Relaxed crystal structures

Cs3Sb2Br9 (P-3m1), relaxed in PBE:
{"group": "P-3m1", "cell": {"a": 8.151, "c": 9.952}, "sites": [["Cs", "1a", 0, 0, 0], ["Cs", "2d", "1/3", "2/3", 0.67], ["Sb", "2d", "1/3", "2/3", 0.1841], ["Br", "3e", 0.5, 0, 0], ["Br", "6i", 0.1741, 0.3482, 0.3327]]}

Cs3Sb2Cl9 (P-3m1), relaxed in PBE:
{"group": "P-3m1", "cell": {"a": 7.833, "c": 9.508}, "sites": [["Cs", "1a", 0, 0, 0], ["Cs", "2d", "1/3", "2/3", 0.3336], ["Sb", "2d", "1/3", "2/3", 0.8189], ["Cl", "3e", 0.5, 0, 0], ["Cl", "6i", 0.1786, 0.8214, 0.6706]]}

Cs2NaSbCl6 (Fm-3m), relaxed in PBE:
{"group": "Fm-3m", "cell": {"a": 10.962}, "sites": [["Cs", "8c", 0.25, 0.25, 0.25], ["Na", "4b", 0.5, 0.5, 0.5], ["Sb", "4a", 0, 0, 0], ["Cl", "24e", 0.2438, 0, 0]]}

CsAlSbCl7 (P3m1), relaxed in PBE:
{"group": "P3m1", "cell": {"a": 7.651, "c": 7.558}, "sites": [["Cs", "1a", 0, 0, 0], ["Al", "1b", "1/3", "2/3", 0.2309], ["Sb", "1c", "2/3", "1/3", 0.4617], ["Cl", "1b", "1/3", "2/3", 0.5106], ["Cl", "3d", 0.4865, 0.5135, 0.1256], ["Cl", "3d", 0.8235, 0.1765, 0.6201]]}

KAlSbCl7 (R3), relaxed in PBE:
{"group": "R3", "cell": {"a": 7.237, "c": 24.697}, "sites": [["K", "3a", 0, 0, 0], ["Al", "3a", 0, 0, 0.7846], ["Sb", "3a", 0, 0, 0.2239], ["Cl", "3a", 0, 0, 0.8724], ["Cl", "9b", 0.7326, 0.6452, 0.0918], ["Cl", "9b", 0.5087, 0.9902, 0.9415]]}

KAlSbCl7 (Cc), relaxed in PBE:
{"group": "Cc", "cell": {"a": 13.038, "b": 7.215, "c": 15.967, "beta": 100.26}, "sites": [["K", "4a", 0, 0.239, 0], ["Al", "4a", 0.1585, 0.2768, 0.3226], ["Sb", "4a", 0.4655, 0.2822, 0.1725], ["Cl", "4a", 0.0645, 0.0372, 0.342], ["Cl", "4a", 0.1033, 0.392, 0.1972], ["Cl", "4a", 0.1063, 0.1222, 0.6034], ["Cl", "4a", 0.1515, 0.4854, 0.4173], ["Cl", "4a", 0.3189, 0.1863, 0.33], ["Cl", "4a", 0.3626, 0.4459, 0.6317], ["Cl", "4a", 0.3744, 0.1045, 0.0535]]}

RbAlSbCl7 (Cc), relaxed in PBE:
{"group": "Cc", "cell": {"a": 12.917, "b": 7.294, "c": 16.669, "beta": 101.81}, "sites": [["Rb", "4a", 0, 0.2443, 0], ["Al", "4a", 0.1534, 0.2585, 0.3211], ["Sb", "4a", 0.4511, 0.2744, 0.1731], ["Cl", "4a", 0.0571, 0.0226, 0.3379], ["Cl", "4a", 0.0914, 0.3828, 0.203], ["Cl", "4a", 0.0916, 0.1445, 0.6047], ["Cl", "4a", 0.1558, 0.4551, 0.4173], ["Cl", "4a", 0.3135, 0.1632, 0.3238], ["Cl", "4a", 0.3496, 0.4545, 0.6323], ["Cl", "4a", 0.3522, 0.0949, 0.0606]]}

NaAlSbCl7 (Cc), relaxed in PBE:
{"group": "Cc", "cell": {"a": 13.264, "b": 7.073, "c": 15.087, "beta": 103.69}, "sites": [["Na", "4a", 0, 0.3215, 0], ["Al", "4a", 0.1886, 0.3621, 0.3077], ["Sb", "4a", 0.4945, 0.3568, 0.1495], ["Cl", "4a", 0.1151, 0.0947, 0.3193], ["Cl", "4a", 0.1373, 0.4758, 0.17], ["Cl", "4a", 0.1169, 0.0285, 0.5677], ["Cl", "4a", 0.1495, 0.5671, 0.3999], ["Cl", "4a", 0.3553, 0.3194, 0.3339], ["Cl", "4a", 0.384, 0.3703, 0.6092], ["Cl", "4a", 0.3965, 0.1678, 0.0231]]}

Ag3SbS3 (R3c), relaxed in PBE:
{"group": "R3c", "cell": {"a": 10.932, "c": 9.642}, "sites": [["Ag", "18b", 0.2514, 0.2904, 0.21], ["Sb", "6a", 0, 0, 0.0066], ["S", "18b", 0.2284, 0.1124, 0.3765]]}

CsAlSbCl7 (Cc), relaxed in PBE:
{"group": "Cc", "cell": {"a": 12.71, "b": 7.226, "c": 18.046, "beta": 109.27}, "sites": [["Cs", "4a", 0, 0.2891, 0], ["Al", "4a", 0.1372, 0.1945, 0.3176], ["Sb", "4a", 0.399, 0.2284, 0.1698], ["Cl", "4a", 0.0365, -0.0364, 0.3326], ["Cl", "4a", 0.0466, 0.3347, 0.2093], ["Cl", "4a", 0.0188, 0.1919, 0.5947], ["Cl", "4a", 0.1744, 0.3793, 0.4161], ["Cl", "4a", 0.2923, 0.0855, 0.3096], ["Cl", "4a", 0.2814, 0.5062, 0.6321], ["Cl", "4a", 0.2786, 0.034, 0.0669]]}
